Relaxed structures: F-43m ZnSe(110) on Pnma Sb2Se3(101)

3 cells of ZnSe(110) on 1 of Sb2Se3(101), with [1-10] along [010]; the film is strained by +0.0% and −1.3% in the plane and +0.7% along its normal. The learned potential PET-MAD placed the film on the substrate, for up to three pairs of terminations. DFT then relaxed up to 6 Å on each side of the interface, with the rest of the substrate held and the rest of the film rigid, and the same atoms of each slab alone.

The interface (24 Sb, 66 Se and 30 Zn atoms), relaxed in r2SCAN+rVV10:
120
Lattice="3.9915 0 0 0 16.7098 0 0 0 60.48" pbc="T T F"
Se 2.996 14.915 7.161
Se 0.998 11.791 8.419
Sb 1.002 14.415 8.819
Se 0.988 8.284 8.858
Sb 2.983 6.592 9.318
Sb 2.994 11.035 10.246
Se 0.995 4.117 10.282
Sb 2.987 1.997 10.897
Se 2.996 13.41 11.256
Se 0.995 0.184 11.621
Se 2.987 6.963 11.915
Se 1.001 10.396 12.43
Sb 0.987 5.099 12.661
Se 2.994 2.97 13.292
Sb 0.998 12.845 13.307
Sb 0.998 0.626 14.272
Se 2.994 15.548 14.435
Sb 2.994 9.497 14.773
Se 2.994 12.143 15.15
Se 2.994 6.311 15.344
Se 0.998 9.389 16.565
Se 0.998 3.556 16.759
Sb 0.998 6.202 17.136
Se 0.998 0.151 17.474
Sb 2.994 15.073 17.637
Sb 2.994 2.855 18.602
Se 0.998 12.729 18.617
Sb 2.994 10.597 19.233
Se 2.994 5.293 19.509
Se 0.998 8.777 19.99
Se 2.994 15.53 20.27
Se 0.998 2.304 20.751
Sb 0.998 13.71 21.027
Se 2.994 11.578 21.643
Sb 0.998 4.742 21.659
Sb 0.998 9.234 22.623
Se 2.994 7.446 22.786
Sb 2.994 1.395 23.124
Se 2.994 4.041 23.501
Se 2.994 14.918 23.695
Se 0.998 1.286 24.916
Se 0.998 12.164 25.11
Sb 0.998 14.809 25.487
Se 0.998 8.759 25.825
Sb 2.994 6.971 25.988
Se 0.998 4.578 27.044
Sb 2.994 11.462 26.953
Sb 2.994 2.464 27.709
Se 2.995 13.925 27.783
Se 0.998 0.631 28.526
Se 2.993 7.424 28.637
Se 1.001 10.959 29.037
Sb 0.996 5.613 29.409
Sb 0.999 13.39 29.93
Se 2.994 3.499 30.07
Sb 0.996 1.058 31.128
Sb 3.002 10.086 31.488
Se 2.992 16.053 31.505
Se 2.996 12.683 31.757
Se 1.008 9.628 33.205
Se 3.022 1.448 34.886
Se 3.019 6.991 34.902
Se 3.019 12.623 35.027
Zn 1.023 11.312 35.227
Zn 1.027 0.304 35.542
Zn 1.024 5.902 35.573
Zn 3.023 2.696 36.993
Zn 3.022 8.298 36.993
Se 1.027 4.1 37.124
Se 1.026 9.695 37.071
Zn 3.021 13.825 37.082
Se 1.025 15.26 37.14
Se 3.022 1.363 39.071
Zn 1.028 5.527 39.133
Se 3.023 6.927 39.063
Zn 1.027 11.065 39.093
Se 3.023 12.469 39.113
Zn 1.027 16.668 39.133
Zn 3.023 2.719 41.108
Se 1.027 4.119 41.108
Zn 3.023 8.289 41.108
Se 1.027 9.689 41.108
Zn 3.023 13.859 41.108
Se 1.027 15.259 41.108
Se 3.023 1.334 43.117
Zn 1.027 5.504 43.117
Se 3.023 6.904 43.117
Zn 1.027 11.074 43.117
Se 3.023 12.474 43.117
Zn 1.027 16.644 43.117
Zn 3.023 2.719 45.127
Se 1.027 4.119 45.127
Zn 3.023 8.289 45.127
Se 1.027 9.689 45.127
Zn 3.023 13.859 45.127
Se 1.027 15.259 45.127
Se 3.023 1.334 47.136
Zn 1.027 5.504 47.136
Se 3.023 6.904 47.136
Zn 1.027 11.074 47.136
Se 3.023 12.474 47.136
Zn 1.027 16.644 47.136
Zn 3.025 2.732 49.117
Zn 3.025 8.301 49.117
Zn 3.025 13.871 49.117
Se 1.028 4.138 49.163
Se 1.028 9.708 49.163
Se 1.028 15.278 49.163
Se 3.023 1.331 51.126
Se 3.023 6.901 51.126
Se 3.023 12.471 51.126
Zn 1.029 5.492 51.231
Zn 1.029 11.062 51.231
Zn 1.029 16.631 51.231
Zn 3.02 3.132 52.689
Zn 3.02 8.702 52.689
Zn 3.02 14.272 52.689
Se 1.026 4.252 53.322
Se 1.026 9.822 53.322
Se 1.026 15.392 53.322

The strained slab of F-43m ZnSe(110) alone (30 Se and 30 Zn atoms), relaxed in r2SCAN+rVV10:
60
Lattice="3.9915 0 0 0 16.7098 0 0 0 32" pbc="T T F"
Se 3.021 1.468 6.8
Se 3.021 7.037 6.8
Se 3.021 12.608 6.801
Zn 1.024 0.354 7.436
Zn 1.024 5.923 7.435
Zn 1.024 11.494 7.436
Zn 3.025 2.71 8.889
Zn 3.025 8.28 8.889
Zn 3.026 13.851 8.889
Se 1.028 4.119 8.998
Se 1.029 9.689 8.998
Se 1.029 15.259 8.998
Se 3.025 1.357 10.959
Zn 1.03 5.521 11.005
Se 3.025 6.926 10.959
Zn 1.03 11.091 11.005
Se 3.025 12.497 10.959
Zn 1.03 16.662 11.005
Zn 3.025 2.721 12.986
Se 1.029 4.121 12.986
Zn 3.025 8.291 12.986
Se 1.029 9.691 12.986
Zn 3.025 13.861 12.986
Se 1.029 15.261 12.986
Se 3.025 1.336 14.996
Zn 1.029 5.506 14.996
Se 3.025 6.906 14.996
Zn 1.029 11.076 14.996
Se 3.025 12.476 14.996
Zn 1.029 16.646 14.996
Zn 3.025 2.721 17.005
Se 1.029 4.121 17.005
Zn 3.025 8.291 17.005
Se 1.029 9.691 17.005
Zn 3.025 13.861 17.005
Se 1.029 15.261 17.005
Se 3.025 1.336 19.015
Zn 1.029 5.506 19.015
Se 3.025 6.906 19.015
Zn 1.029 11.076 19.015
Se 3.025 12.476 19.015
Zn 1.029 16.646 19.015
Zn 3.027 2.733 20.995
Se 1.03 4.14 21.042
Zn 3.027 8.303 20.995
Se 1.03 9.71 21.042
Zn 3.027 13.873 20.995
Se 1.03 15.28 21.042
Se 3.025 1.333 23.005
Se 3.025 6.903 23.005
Se 3.025 12.473 23.005
Zn 1.031 5.493 23.11
Zn 1.031 11.063 23.11
Zn 1.031 16.633 23.11
Zn 3.022 3.134 24.567
Zn 3.022 8.704 24.567
Zn 3.022 14.274 24.567
Se 1.028 4.254 25.2
Se 1.028 9.824 25.2
Se 1.028 15.394 25.2
